Relaxed structures from a DFT study of these cases:
- N on C's site with added H near the interface of SiO2 on 4H-SiC(11-20)
- N on C's site near the interface of SiO2 on 4H-SiC(11-20)

They can include metastable forms and reference structures, such as a clean host or a free molecule. Learned potentials proposed many of the starting structures, and made any amorphous part.

A periodic cell (C79H5NO57Si106), relaxed in r2SCAN:
248
Lattice="10.6618 0 0 0 10.0772 0 0.455 0.5969 26.1351" pbc="T T T"
C 8.119 2.118 0.515
Si 2.827 0.16 0.61
C 2.845 2.081 0.578
C 4.576 7.083 0.64
C 6.439 9.527 0.628
Si 8.141 0.218 0.712
Si 4.593 5.191 0.699
C 10.075 7.225 0.732
Si 6.368 7.63 0.655
C 1.109 9.516 0.745
Si 1.042 2.639 0.767
Si 6.35 2.733 0.76
C 0.959 4.535 0.769
C 6.361 4.605 0.803
Si 9.946 5.357 0.77
Si 1.199 7.673 0.877
Si 9.047 2.736 2.127
Si 0.154 0.178 2.216
Si 5.477 0.156 2.164
Si 3.724 2.675 2.175
C 3.714 4.559 2.225
C 7.3 7.115 2.211
Si 3.748 7.719 2.235
Si 9.076 7.778 2.225
C 3.703 9.623 2.183
C 9.044 9.665 2.223
C 5.488 2.045 2.251
C 0.147 2.062 2.262
C 9.055 4.627 2.256
Si 1.941 5.169 2.277
Si 7.277 5.232 2.295
C 2.012 7.04 2.361
Si 2.834 0.175 3.736
C 2.827 2.067 3.732
C 8.166 2.096 3.713
C 6.391 9.624 3.72
Si 8.162 0.203 3.752
Si 1.045 2.688 3.789
Si 6.384 2.691 3.773
C 1.051 4.57 3.809
C 6.383 4.58 3.802
Si 4.612 5.207 3.767
Si 9.944 5.221 3.794
C 4.646 7.107 3.759
C 9.95 7.122 3.773
Si 1.071 7.727 3.815
Si 6.414 7.74 3.754
C 1.062 9.617 3.755
Si 0.173 0.177 5.301
Si 5.504 0.176 5.276
C 0.167 2.068 5.322
C 5.502 2.069 5.307
Si 3.723 2.693 5.282
Si 9.055 2.702 5.284
C 3.726 4.582 5.306
C 9.058 4.589 5.321
Si 1.952 5.212 5.33
Si 7.282 5.217 5.323
C 1.962 7.108 5.341
C 7.294 7.113 5.297
Si 3.739 7.733 5.295
Si 9.065 7.743 5.306
C 3.728 9.622 5.277
C 9.054 9.633 5.29
Si 2.843 0.179 6.82
Si 8.174 0.182 6.83
C 2.838 2.073 6.825
C 8.17 2.077 6.831
Si 6.393 2.697 6.845
Si 4.622 5.216 6.842
C 4.63 7.11 6.826
C 9.96 7.116 6.842
Si 6.405 7.738 6.83
C 1.066 9.626 6.843
C 6.398 9.626 6.818
Si 1.061 2.696 6.858
C 1.067 4.585 6.866
C 6.397 4.586 6.856
Si 9.954 5.22 6.852
Si 1.074 7.737 6.866
C 0.176 2.076 8.405
C 5.507 2.075 8.384
Si 3.729 2.697 8.366
Si 9.062 2.701 8.378
C 3.737 4.585 8.381
C 9.069 4.589 8.385
Si 1.963 5.218 8.4
Si 7.294 5.22 8.385
C 1.969 7.115 8.403
C 7.304 7.115 8.366
Si 3.744 7.739 8.359
Si 9.08 7.74 8.378
C 3.735 9.626 8.351
C 9.066 9.629 8.368
Si 0.181 10.258 8.387
Si 5.511 10.258 8.36
C 2.842 2.072 9.9
C 8.17 2.077 9.918
Si 6.394 2.701 9.927
C 1.081 4.591 9.944
C 6.408 4.589 9.926
Si 4.633 5.221 9.915
Si 9.968 5.22 9.917
C 4.642 7.113 9.877
C 9.985 7.114 9.912
Si 6.419 7.742 9.896
C 1.074 9.633 9.93
C 6.402 9.631 9.897
Si 2.852 10.249 9.893
Si 8.18 10.26 9.903
Si 1.066 2.701 9.951
Si 1.098 7.742 9.951
Si 3.722 2.707 11.431
C 7.337 7.121 11.424
Si 3.783 7.705 11.427
Si 9.109 7.748 11.441
C 3.735 9.607 11.418
C 9.078 9.634 11.431
Si 5.501 10.268 11.432
C 5.496 2.085 11.473
C 10.826 2.092 11.517
Si 9.055 2.702 11.458
C 3.749 4.597 11.463
C 9.083 4.589 11.45
Si 1.978 5.223 11.486
Si 7.308 5.226 11.453
C 2.005 7.116 11.509
Si 10.846 10.267 11.478
N 4.776 7.009 12.743
C 2.787 2.057 12.908
Si 6.405 7.729 12.921
C 6.396 9.63 12.944
C 8.132 2.059 12.989
Si 6.38 2.722 13.024
C 6.417 4.61 13.014
Si 4.649 5.246 12.992
Si 9.995 5.239 12.967
C 10.005 7.122 12.982
C 1.06 9.633 13.026
Si 8.156 10.232 12.954
Si 2.819 10.258 12.954
Si 1.066 2.737 13.075
C 1.127 4.636 13.055
Si 1.134 7.759 13.077
H 4.267 8.771 13.556
C 3.901 9.527 14.256
Si 3.627 2.635 14.419
Si 9.019 2.728 14.449
C 9.043 9.558 14.444
C 5.409 2.075 14.547
C 9.071 4.613 14.478
Si 7.32 5.307 14.503
C 7.286 7.165 14.472
Si 9.049 7.706 14.473
Si 10.757 10.207 14.542
Si 5.549 10.262 14.523
C 10.768 2.031 14.609
C 3.781 4.556 14.571
Si 2.04 5.352 14.612
C 2.003 7.231 14.694
H 8.538 9.93 15.343
Si 3.512 8.164 15.354
H 2.929 2.133 15.622
O 0.993 4.994 15.815
O 9.76 6.928 15.796
O 4.841 7.319 15.794
O 6.275 9.502 15.798
O 5.514 2.725 15.866
O 6.463 5.041 15.874
Si 10.056 5.296 15.913
O 0.556 9.476 15.935
O 8.486 2.336 15.97
O 0.372 2.412 16.023
Si 5.015 4.315 15.993
Si 6.381 7.855 15.957
Si 1.328 8.089 16.295
O 2.813 8.665 16.724
Si 9.714 2.795 16.961
O 9.624 4.422 17.221
O 4.323 4.608 17.413
O 7.058 7.508 17.393
O 0.921 7.256 17.63
O 9.714 2.068 18.372
Si 7.051 8.104 18.916
Si 4.413 4.292 18.991
O 5.585 8.79 19.02
Si 1.369 7.683 19.137
O 8.38 9.036 19.058
O 3.923 2.797 19.284
O 2.955 7.968 19.279
O 5.96 4.422 19.422
O 0.422 8.958 19.455
O 3.633 10.384 19.552
O 3.498 5.316 19.822
Si 4.166 8.902 19.79
Si 9.26 2.171 19.92
O 7.706 2.558 20.018
Si 9.63 9.287 20.079
Si 3.242 1.687 20.219
O 1.132 6.452 20.166
O 7.19 7.086 20.158
O 1.646 1.927 20.27
O 9.533 0.733 20.566
Si 6.795 3.733 20.625
O 10.135 3.218 20.78
Si 2.34 5.651 20.903
O 7.695 4.86 21.33
Si 0.947 2.9 21.355
O 9.562 8.422 21.423
O 4.432 8.581 21.355
O 1.744 4.29 21.507
Si 7.144 6.346 21.597
O 5.78 3.198 21.735
O 3.698 1.714 21.769
O 5.616 6.349 22.134
O 2.991 6.505 22.117
Si 4.357 7.335 22.383
Si 4.962 2.169 22.647
O 0.979 2.203 22.829
O 8.055 6.959 22.787
Si 8.913 8.324 22.882
O 5.865 0.895 22.999
O 7.919 9.537 23.213
Si 7.151 0.668 23.946
O 8.054 2.02 23.921
O 4.425 7.905 23.89
O 4.514 2.884 24.012
O 10.047 3.746 24.046
O 10.111 8.264 23.975
Si 0.856 3.089 24.177
O 2.216 3.989 24.342
O 7.607 4.559 24.43
Si 8.644 3.29 24.737
Si 3.644 3.659 25.111
Si 3.983 8.354 25.366
Si 10.319 8.98 25.404
O 6.465 10.506 25.417
O 4.333 5.088 25.515
Si 7.794 5.796 25.493
O 7.48 7.423 25.463
O 0.992 9.949 25.515
O 3.886 9.992 25.466
O 9.174 10.122 25.528
O 0.761 2.438 25.66
H 6.027 2.903 25.731
O 9.405 5.652 25.666
O 2.498 7.739 25.695
H 1.94 5.526 26.032

A periodic cell (C79H5NO57Si106, charge +1, net moment 1 μB), relaxed in r2SCAN:
248
Lattice="10.6618 0 0 0 10.0772 0 0.455 0.5969 26.1351" pbc="T T T"
C 8.111 2.128 0.515
Si 2.818 0.172 0.611
C 2.836 2.092 0.579
C 4.566 7.093 0.644
C 6.43 9.537 0.625
Si 8.132 0.229 0.71
Si 4.583 5.202 0.699
C 10.065 7.236 0.736
Si 6.358 7.64 0.655
C 1.1 9.528 0.748
Si 1.033 2.651 0.768
Si 6.341 2.743 0.759
C 0.949 4.547 0.77
C 6.35 4.614 0.804
Si 9.936 5.368 0.77
Si 1.19 7.684 0.878
Si 9.037 2.747 2.125
Si 0.143 0.19 2.215
Si 5.465 0.168 2.161
Si 3.714 2.686 2.174
C 3.702 4.57 2.228
C 7.288 7.126 2.214
Si 3.737 7.73 2.237
Si 9.064 7.789 2.225
C 3.692 9.634 2.187
C 9.032 9.676 2.223
C 0.136 2.074 2.263
C 5.478 2.056 2.251
C 9.044 4.638 2.257
Si 1.93 5.181 2.276
Si 7.266 5.242 2.294
C 2.001 7.051 2.364
Si 2.821 0.186 3.736
Si 8.149 0.215 3.749
C 2.815 2.079 3.734
C 8.154 2.108 3.714
C 6.378 9.635 3.722
Si 1.033 2.7 3.787
Si 6.372 2.702 3.771
C 1.038 4.581 3.811
C 6.37 4.592 3.804
Si 4.599 5.219 3.766
Si 9.931 5.232 3.792
C 4.633 7.118 3.766
C 9.937 7.134 3.776
Si 1.057 7.739 3.814
Si 6.4 7.752 3.753
C 1.049 9.628 3.757
Si 0.159 0.189 5.298
Si 5.489 0.188 5.273
C 0.153 2.08 5.324
C 5.488 2.081 5.309
Si 3.71 2.704 5.28
Si 9.042 2.714 5.28
C 3.712 4.594 5.309
C 9.043 4.601 5.323
Si 1.938 5.224 5.327
Si 7.267 5.229 5.321
C 1.947 7.119 5.344
C 7.278 7.125 5.302
Si 3.724 7.745 5.296
Si 9.049 7.755 5.303
C 3.714 9.633 5.283
C 9.04 9.645 5.292
Si 2.827 0.191 6.821
Si 8.158 0.195 6.826
C 2.824 2.085 6.829
C 8.155 2.089 6.832
Si 6.378 2.71 6.841
Si 4.607 5.228 6.84
Si 9.938 5.232 6.847
C 4.613 7.123 6.837
C 9.943 7.128 6.845
Si 6.388 7.75 6.83
C 1.051 9.637 6.845
C 6.381 9.638 6.823
Si 1.047 2.709 6.853
C 1.051 4.597 6.868
C 6.381 4.598 6.859
Si 1.057 7.75 6.861
Si 0.163 0.195 8.379
Si 5.494 0.194 8.358
C 0.16 2.089 8.406
C 5.491 2.088 8.387
Si 3.714 2.709 8.363
Si 9.045 2.714 8.372
C 3.72 4.598 8.386
C 9.052 4.602 8.387
Si 1.946 5.23 8.394
Si 7.277 5.233 8.382
C 1.951 7.126 8.405
C 7.283 7.128 8.374
Si 3.725 7.75 8.365
Si 9.059 7.753 8.372
C 3.719 9.638 8.364
C 9.049 9.642 8.371
C 2.826 2.085 9.906
C 8.154 2.091 9.919
Si 1.049 2.713 9.943
Si 6.379 2.715 9.921
C 1.063 4.603 9.945
C 6.391 4.603 9.929
Si 4.617 5.234 9.912
Si 9.948 5.231 9.911
C 4.62 7.126 9.899
C 9.959 7.127 9.916
Si 1.073 7.754 9.936
Si 6.396 7.756 9.897
C 1.054 9.645 9.931
C 6.383 9.645 9.903
Si 2.832 10.263 9.896
Si 8.16 10.275 9.898
Si 3.708 2.721 11.428
Si 7.288 5.242 11.449
C 7.295 7.137 11.442
Si 3.765 7.725 11.444
Si 9.069 7.762 11.431
C 3.728 9.612 11.437
C 9.053 9.647 11.437
Si 5.488 10.283 11.431
C 5.481 2.1 11.477
C 10.808 2.102 11.514
Si 9.036 2.715 11.452
C 3.734 4.613 11.469
C 9.063 4.603 11.451
Si 1.96 5.23 11.476
C 1.982 7.127 11.506
Si 10.823 10.284 11.462
N 4.713 7.047 12.816
C 2.775 2.066 12.909
Si 6.364 7.75 12.944
Si 2.812 10.269 12.945
C 8.117 2.076 12.992
Si 6.37 2.745 13.016
C 1.107 4.637 13.05
C 6.401 4.633 13.017
Si 9.971 5.244 12.961
Si 4.631 5.251 12.996
C 9.971 7.131 12.973
Si 1.058 7.782 13.004
C 1.048 9.644 13.017
C 6.367 9.64 12.952
Si 8.139 10.251 12.958
Si 1.048 2.738 13.064
H 2.996 7.364 14.046
C 3.871 9.668 14.325
Si 3.621 2.632 14.421
C 9.033 9.576 14.448
C 5.414 2.104 14.548
Si 9.004 2.744 14.452
C 9.057 4.632 14.48
Si 7.307 5.322 14.505
C 7.281 7.184 14.481
Si 9.042 7.725 14.471
Si 10.743 10.231 14.519
Si 5.569 10.3 14.519
C 10.756 2.049 14.606
C 3.771 4.553 14.579
Si 2.024 5.286 14.597
C 2.039 7.205 14.622
H 8.543 9.953 15.354
Si 3.682 8.32 15.454
H 2.934 2.134 15.635
O 0.986 5.035 15.817
O 9.799 6.958 15.774
O 6.266 9.52 15.803
O 5.525 2.738 15.864
O 6.445 5.066 15.874
Si 10.043 5.316 15.911
O 4.876 7.347 15.882
O 0.588 9.473 15.889
O 0.364 2.436 16.016
O 8.479 2.355 15.973
Si 5.009 4.319 16.009
Si 6.443 7.878 15.986
Si 1.409 8.154 16.287
O 2.861 8.796 16.732
Si 9.706 2.815 16.968
O 9.619 4.446 17.218
O 4.32 4.613 17.423
O 7.125 7.532 17.405
O 1.039 7.258 17.566
O 9.708 2.087 18.371
Si 7.076 8.115 18.943
Si 4.441 4.284 19.005
O 5.601 8.787 19.004
Si 1.41 7.666 19.119
O 8.392 9.058 19.083
O 2.988 7.979 19.25
O 3.917 2.8 19.284
O 5.999 4.381 19.397
O 0.423 8.912 19.404
O 3.659 10.388 19.546
O 3.562 5.332 19.841
Si 4.192 8.909 19.796
Si 9.284 2.171 19.935
O 7.726 2.528 20.064
O 1.173 6.419 20.117
Si 9.662 9.283 20.086
Si 3.251 1.685 20.225
O 7.2 7.084 20.166
O 1.654 1.911 20.272
O 9.608 0.734 20.556
Si 6.809 3.718 20.637
O 10.16 3.232 20.773
Si 2.375 5.642 20.901
O 7.699 4.857 21.333
Si 0.966 2.896 21.357
O 9.6 8.421 21.428
O 4.452 8.581 21.354
O 1.785 4.278 21.491
Si 7.152 6.343 21.61
O 5.764 3.21 21.729
O 3.703 1.707 21.773
O 5.622 6.352 22.143
O 2.992 6.522 22.11
Si 4.365 7.34 22.392
Si 4.964 2.174 22.653
O 0.982 2.211 22.832
O 8.069 6.967 22.784
Si 8.927 8.332 22.883
O 5.874 0.904 22.992
O 7.932 9.55 23.194
Si 7.16 0.673 23.943
O 8.056 2.029 23.92
O 4.42 7.916 23.893
O 4.509 2.891 24.014
O 10.043 3.757 24.042
O 10.116 8.271 23.981
Si 0.851 3.1 24.18
O 2.211 3.999 24.342
O 7.6 4.569 24.428
Si 8.641 3.302 24.736
Si 3.638 3.668 25.112
Si 3.975 8.366 25.37
Si 10.313 8.991 25.408
O 6.464 10.507 25.409
O 4.325 5.098 25.515
Si 7.785 5.806 25.493
O 7.47 7.433 25.463
O 0.984 9.962 25.519
O 3.88 10.004 25.47
O 9.164 10.13 25.526
O 0.751 2.45 25.662
H 6.018 2.907 25.731
O 9.396 5.661 25.667
O 2.49 7.751 25.697
H 1.931 5.537 26.033

A periodic cell (C79H5NO57Si106, charge +1, net moment 1 μB), relaxed in r2SCAN:
248
Lattice="10.6618 0 0 0 10.0772 0 0.455 0.5969 26.1351" pbc="T T T"
C 8.105 2.121 0.517
Si 2.805 0.164 0.615
C 2.825 2.085 0.584
C 6.42 9.526 0.609
Si 8.121 0.219 0.705
Si 4.573 5.196 0.712
C 4.553 7.085 0.657
C 10.051 7.229 0.736
Si 6.344 7.631 0.655
Si 1.021 2.642 0.764
Si 6.332 2.731 0.761
C 0.934 4.538 0.774
C 6.338 4.603 0.809
Si 9.922 5.36 0.776
C 1.087 9.521 0.751
Si 1.176 7.677 0.882
Si 9.022 2.737 2.127
Si 0.126 0.179 2.217
Si 5.449 0.158 2.154
Si 3.699 2.676 2.179
C 3.686 4.56 2.236
C 7.271 7.115 2.218
Si 3.72 7.72 2.245
Si 9.047 7.779 2.226
C 3.675 9.624 2.193
C 9.015 9.666 2.224
C 5.463 2.046 2.254
C 0.121 2.063 2.26
C 9.028 4.628 2.263
Si 1.913 5.17 2.28
Si 7.25 5.231 2.299
C 1.983 7.041 2.369
Si 2.802 0.175 3.741
C 2.796 2.067 3.739
C 8.135 2.096 3.718
C 6.358 9.623 3.722
Si 8.128 0.203 3.751
Si 1.014 2.688 3.787
Si 6.353 2.689 3.775
C 1.018 4.569 3.815
C 6.35 4.58 3.809
Si 4.579 5.207 3.774
Si 9.911 5.22 3.797
C 4.612 7.106 3.777
C 9.916 7.122 3.782
Si 1.036 7.727 3.817
Si 6.38 7.74 3.758
C 1.028 9.617 3.762
Si 0.134 0.175 5.301
Si 5.466 0.174 5.277
C 0.13 2.066 5.325
C 5.465 2.067 5.314
Si 3.687 2.69 5.286
Si 9.018 2.7 5.284
C 3.688 4.58 5.316
C 9.02 4.588 5.329
Si 1.914 5.21 5.331
Si 7.244 5.215 5.327
C 1.923 7.106 5.348
C 7.253 7.112 5.31
Si 3.7 7.731 5.305
Si 9.025 7.742 5.309
C 3.69 9.62 5.293
C 9.015 9.632 5.299
Si 2.799 0.174 6.83
Si 8.129 0.18 6.834
C 2.797 2.068 6.836
C 8.128 2.074 6.837
Si 6.351 2.693 6.847
Si 4.58 5.211 6.846
Si 6.361 7.736 6.837
C 6.353 9.623 6.832
Si 1.019 2.693 6.856
C 1.024 4.581 6.871
C 6.354 4.583 6.865
Si 9.911 5.216 6.854
C 4.586 7.107 6.852
C 9.915 7.113 6.855
Si 1.029 7.735 6.862
C 1.022 9.623 6.851
C 5.46 2.07 8.395
C 10.79 2.072 8.407
Si 3.682 2.69 8.371
Si 9.014 2.697 8.379
C 3.689 4.581 8.391
C 9.022 4.585 8.393
Si 1.912 5.212 8.398
Si 7.249 5.214 8.387
C 1.918 7.109 8.405
C 7.251 7.11 8.384
Si 3.692 7.732 8.376
Si 9.027 7.738 8.383
C 3.686 9.619 8.383
C 9.015 9.626 8.383
Si 5.463 10.254 8.37
Si 10.791 10.257 8.384
C 2.789 2.064 9.913
C 8.12 2.072 9.927
Si 1.01 2.694 9.949
Si 6.346 2.692 9.933
C 1.024 4.582 9.944
C 6.362 4.582 9.934
Si 4.593 5.204 9.911
Si 9.911 5.213 9.921
C 4.597 7.101 9.926
C 9.918 7.111 9.932
Si 1.029 7.74 9.925
Si 6.37 7.741 9.907
C 1.013 9.629 9.937
C 6.347 9.626 9.921
Si 2.79 10.247 9.914
Si 8.126 10.256 9.915
Si 3.671 2.674 11.441
C 3.707 4.566 11.446
Si 3.695 7.734 11.41
C 5.446 2.072 11.489
C 10.77 2.084 11.517
Si 8.998 2.698 11.464
C 9.025 4.587 11.461
Si 1.922 5.207 11.478
Si 7.248 5.211 11.462
C 1.938 7.113 11.472
C 7.258 7.11 11.452
Si 9.047 7.745 11.464
C 3.686 9.602 11.473
C 9.003 9.629 11.462
Si 5.45 10.261 11.453
Si 10.779 10.265 11.475
C 2.739 2.043 12.929
N 4.662 7.073 12.921
C 8.074 2.061 13.003
Si 6.321 2.702 13.045
C 6.352 4.605 13.026
Si 4.553 5.149 13.025
Si 9.935 5.235 12.976
H 2.842 5.799 13.024
C 9.949 7.12 13.01
Si 1.062 7.758 13.017
Si 6.413 7.758 12.961
C 0.996 9.63 13.017
C 6.299 9.626 12.994
Si 2.758 10.244 12.995
Si 8.088 10.238 12.995
Si 1.01 2.717 13.07
C 1.056 4.606 13.053
Si 3.849 7.7 14.415
Si 3.571 2.593 14.459
Si 8.968 2.738 14.456
C 9.027 4.619 14.486
Si 7.282 5.302 14.509
C 2.081 7.214 14.532
C 7.251 7.164 14.5
Si 9.02 7.71 14.535
C 3.733 9.529 14.47
C 8.986 9.565 14.481
Si 10.697 10.227 14.524
C 5.361 2.042 14.581
C 10.714 2.044 14.6
C 3.737 4.495 14.639
Si 1.994 5.325 14.605
Si 5.459 10.229 14.591
H 8.498 9.943 15.388
H 2.869 2.09 15.655
O 4.78 7.237 15.684
O 0.95 5.071 15.827
O 3.098 9.44 15.81
O 6.19 9.461 15.846
O 5.487 2.681 15.897
O 6.443 5.005 15.876
Si 10.005 5.319 15.93
O 9.688 6.932 15.859
O 0.584 9.482 15.87
O 8.442 2.345 15.972
O 0.329 2.439 16.004
Si 5.006 4.27 16.037
Si 6.306 7.818 15.987
Si 1.788 8.408 15.984
Si 9.671 2.807 16.963
O 9.59 4.43 17.227
O 1.659 7.589 17.349
O 6.939 7.467 17.432
O 4.364 4.617 17.455
O 9.665 2.061 18.354
Si 7.167 8.103 18.932
Si 4.556 4.276 19.022
Si 1.732 7.779 18.96
O 8.61 8.852 18.968
O 5.858 9.037 19.136
O 3.309 8.039 19.201
O 3.972 2.82 19.301
O 0.627 8.903 19.342
O 6.128 4.297 19.363
O 3.733 10.433 19.61
O 1.408 6.458 19.841
Si 9.311 2.097 19.933
O 3.768 5.338 19.918
Si 4.411 9.016 19.855
Si 9.834 9.189 20.005
O 7.76 2.428 20.177
O 7.196 7.059 20.153
Si 3.296 1.731 20.255
O 1.701 1.959 20.256
O 9.69 0.642 20.468
O 10.17 3.194 20.742
Si 6.875 3.678 20.666
Si 2.471 5.694 20.813
Si 0.994 2.958 21.315
O 7.741 4.848 21.345
O 1.764 4.375 21.396
O 9.726 8.375 21.385
O 4.597 8.633 21.41
Si 7.176 6.332 21.604
O 3.711 1.763 21.811
O 5.787 3.24 21.751
O 3.012 6.608 22.039
O 5.655 6.343 22.17
Si 4.411 7.358 22.392
Si 4.995 2.195 22.674
O 8.109 6.992 22.746
O 1.014 2.286 22.796
Si 8.992 8.342 22.82
O 5.906 0.915 22.979
O 8.002 9.576 23.123
Si 7.199 0.658 23.915
O 8.08 2.026 23.922
O 4.421 7.894 23.911
O 4.536 2.89 24.044
O 10.044 3.774 24.045
O 10.14 8.274 23.965
Si 0.859 3.129 24.165
O 2.225 4.019 24.34
O 7.592 4.563 24.431
Si 8.646 3.305 24.738
Si 3.64 3.668 25.12
Si 3.967 8.356 25.378
Si 10.307 8.982 25.4
O 6.479 10.471 25.375
O 4.32 5.097 25.528
Si 7.77 5.798 25.497
O 7.452 7.423 25.462
O 0.974 9.957 25.524
O 3.876 9.995 25.48
O 9.154 10.117 25.521
O 0.758 2.453 25.639
H 6.016 2.883 25.735
O 9.379 5.655 25.676
O 2.479 7.746 25.703
H 1.916 5.531 26.038

A periodic cell (C79H5NO57Si106, charge +1, net moment 1 μB), relaxed in r2SCAN:
248
Lattice="10.6618 0 0 0 10.0772 0 0.455 0.5969 26.1351" pbc="T T T"
C 8.109 2.127 0.509
Si 2.819 0.173 0.6
C 2.836 2.092 0.57
C 4.564 7.093 0.635
Si 6.357 7.639 0.647
C 6.428 9.537 0.62
Si 8.132 0.23 0.705
Si 4.581 5.202 0.689
C 10.064 7.235 0.728
C 1.098 9.527 0.737
Si 1.032 2.649 0.757
Si 6.339 2.743 0.75
C 0.948 4.546 0.763
C 6.349 4.615 0.796
Si 9.934 5.366 0.761
Si 1.188 7.68 0.871
Si 9.037 2.745 2.117
Si 0.144 0.188 2.211
Si 5.467 0.167 2.156
C 5.478 2.055 2.245
Si 3.714 2.685 2.164
C 3.703 4.569 2.22
C 7.289 7.125 2.206
Si 3.739 7.729 2.226
Si 9.066 7.787 2.218
C 3.692 9.633 2.176
C 9.034 9.675 2.218
C 0.137 2.072 2.255
C 9.044 4.636 2.25
Si 1.93 5.179 2.267
Si 7.266 5.241 2.284
C 2.003 7.05 2.356
Si 2.826 0.185 3.729
Si 8.152 0.213 3.746
C 2.817 2.077 3.726
C 8.157 2.105 3.709
Si 6.404 7.749 3.747
C 1.053 9.626 3.749
C 6.382 9.633 3.715
Si 1.036 2.698 3.78
Si 6.374 2.701 3.764
C 1.041 4.579 3.804
C 6.373 4.59 3.796
Si 4.601 5.217 3.757
Si 9.934 5.23 3.784
C 4.636 7.116 3.754
C 9.941 7.131 3.767
Si 1.062 7.736 3.809
Si 0.165 0.186 5.296
Si 5.495 0.185 5.27
C 0.158 2.077 5.318
C 5.493 2.078 5.303
Si 3.714 2.702 5.273
Si 9.047 2.712 5.275
C 3.718 4.591 5.301
C 9.049 4.598 5.317
Si 1.943 5.222 5.32
Si 7.272 5.227 5.313
C 1.954 7.117 5.337
C 7.286 7.122 5.292
Si 3.732 7.742 5.287
Si 9.056 7.751 5.3
C 3.72 9.631 5.272
C 9.046 9.642 5.285
Si 2.836 0.187 6.814
Si 8.166 0.191 6.825
C 2.83 2.081 6.82
C 8.162 2.085 6.827
Si 1.054 2.706 6.849
Si 6.385 2.707 6.835
Si 4.614 5.225 6.832
Si 9.947 5.229 6.842
C 4.624 7.119 6.821
C 9.953 7.124 6.837
Si 6.398 7.746 6.824
C 1.059 9.634 6.838
C 6.391 9.634 6.814
C 1.059 4.594 6.862
C 6.389 4.594 6.851
Si 1.067 7.746 6.86
C 3.73 9.634 8.347
C 0.169 2.084 8.401
C 5.499 2.082 8.38
Si 3.721 2.706 8.356
Si 9.056 2.711 8.369
C 3.731 4.593 8.376
C 9.063 4.597 8.381
Si 1.957 5.228 8.391
Si 7.288 5.229 8.375
C 1.964 7.123 8.398
C 7.298 7.123 8.361
Si 3.739 7.747 8.352
Si 9.075 7.748 8.372
C 9.061 9.637 8.364
Si 0.175 10.267 8.382
Si 5.504 10.266 8.355
C 2.835 2.079 9.895
C 8.165 2.084 9.915
Si 1.059 2.712 9.941
Si 6.39 2.711 9.914
C 1.076 4.598 9.939
C 6.404 4.597 9.921
Si 4.628 5.231 9.904
Si 9.964 5.229 9.909
C 4.638 7.121 9.872
C 9.981 7.122 9.908
Si 1.094 7.75 9.945
Si 6.416 7.748 9.89
C 1.069 9.641 9.926
C 6.399 9.638 9.894
Si 2.847 10.256 9.888
Si 8.176 10.267 9.9
Si 3.715 2.718 11.416
Si 9.049 2.713 11.45
C 9.08 4.596 11.447
Si 7.307 5.236 11.443
C 7.335 7.127 11.42
Si 3.78 7.712 11.42
Si 9.108 7.755 11.438
C 3.732 9.614 11.414
C 9.075 9.642 11.428
Si 5.498 10.272 11.428
C 5.489 2.091 11.467
C 10.824 2.099 11.517
C 3.746 4.604 11.458
Si 1.974 5.232 11.478
C 2.003 7.124 11.505
Si 10.844 10.274 11.475
N 4.774 7.016 12.738
C 2.791 2.061 12.904
Si 6.405 7.731 12.92
C 6.394 9.634 12.942
C 8.124 2.062 12.993
Si 6.374 2.736 12.998
C 6.414 4.614 13.008
Si 9.995 5.248 12.964
Si 4.648 5.257 12.981
C 10.005 7.13 12.979
C 1.061 9.64 13.023
Si 8.157 10.236 12.956
Si 2.822 10.263 12.95
Si 1.06 2.75 13.07
C 1.128 4.644 13.051
Si 1.136 7.766 13.074
H 4.267 8.775 13.551
C 3.905 9.534 14.252
Si 3.609 2.66 14.411
C 9.043 9.564 14.444
Si 9.017 2.738 14.45
C 9.074 4.62 14.474
Si 7.326 5.31 14.497
C 7.285 7.167 14.471
Si 9.051 7.71 14.475
Si 10.761 10.212 14.541
Si 5.564 10.256 14.531
C 10.77 2.037 14.607
C 5.414 2.074 14.568
C 3.783 4.564 14.566
Si 2.038 5.365 14.609
C 2.007 7.243 14.691
H 8.545 9.938 15.346
Si 3.52 8.168 15.359
H 2.937 2.143 15.622
O 5.529 2.726 15.84
O 0.995 5.002 15.81
O 9.759 6.932 15.794
O 4.845 7.315 15.789
O 6.28 9.498 15.803
O 6.471 5.026 15.868
Si 10.057 5.303 15.916
O 0.562 9.486 15.933
O 8.488 2.342 15.967
O 0.371 2.42 16.012
Si 5.009 4.338 15.991
Si 6.386 7.85 15.966
Si 1.335 8.104 16.304
O 2.823 8.679 16.723
Si 9.715 2.799 16.965
O 9.626 4.425 17.218
O 4.314 4.595 17.405
O 7.06 7.495 17.395
O 0.924 7.262 17.626
O 9.721 2.064 18.367
Si 7.041 8.1 18.921
Si 4.401 4.295 18.996
O 5.569 8.776 19.001
Si 1.355 7.689 19.143
O 8.364 9.04 19.053
O 3.908 2.802 19.28
O 2.938 7.98 19.279
O 5.949 4.431 19.415
O 0.401 8.962 19.445
O 3.64 10.391 19.546
O 3.482 5.329 19.805
Si 4.158 8.904 19.786
Si 9.254 2.175 19.916
O 7.702 2.572 19.991
Si 9.613 9.291 20.077
Si 3.233 1.688 20.217
O 1.117 6.455 20.165
O 7.18 7.088 20.164
O 1.636 1.921 20.264
O 9.515 0.737 20.563
Si 6.789 3.737 20.615
O 10.13 3.222 20.772
Si 2.329 5.654 20.899
Si 0.94 2.899 21.348
O 7.687 4.86 21.327
O 4.433 8.58 21.348
O 9.547 8.424 21.418
O 1.743 4.288 21.497
Si 7.137 6.345 21.602
O 5.774 3.191 21.718
O 3.685 1.719 21.767
O 5.608 6.346 22.138
O 2.984 6.507 22.11
Si 4.35 7.336 22.378
Si 4.953 2.173 22.639
O 0.968 2.207 22.824
O 8.049 6.958 22.792
Si 8.902 8.327 22.879
O 5.85 0.897 22.996
O 7.907 9.539 23.213
Si 7.139 0.673 23.938
O 8.043 2.024 23.916
O 4.414 7.911 23.885
O 4.51 2.898 24.003
O 10.036 3.755 24.039
O 10.104 8.27 23.971
Si 0.845 3.097 24.168
O 2.204 3.997 24.337
O 7.594 4.565 24.424
Si 8.633 3.298 24.724
Si 3.635 3.67 25.098
Si 3.971 8.364 25.356
Si 10.308 8.987 25.396
O 6.455 10.516 25.414
O 4.32 5.099 25.509
Si 7.783 5.806 25.481
O 7.47 7.433 25.459
O 0.982 9.96 25.515
O 3.875 10.002 25.46
O 9.167 10.132 25.524
O 0.749 2.447 25.654
H 6.016 2.909 25.724
O 9.393 5.662 25.66
O 2.486 7.75 25.691
H 1.928 5.536 26.025
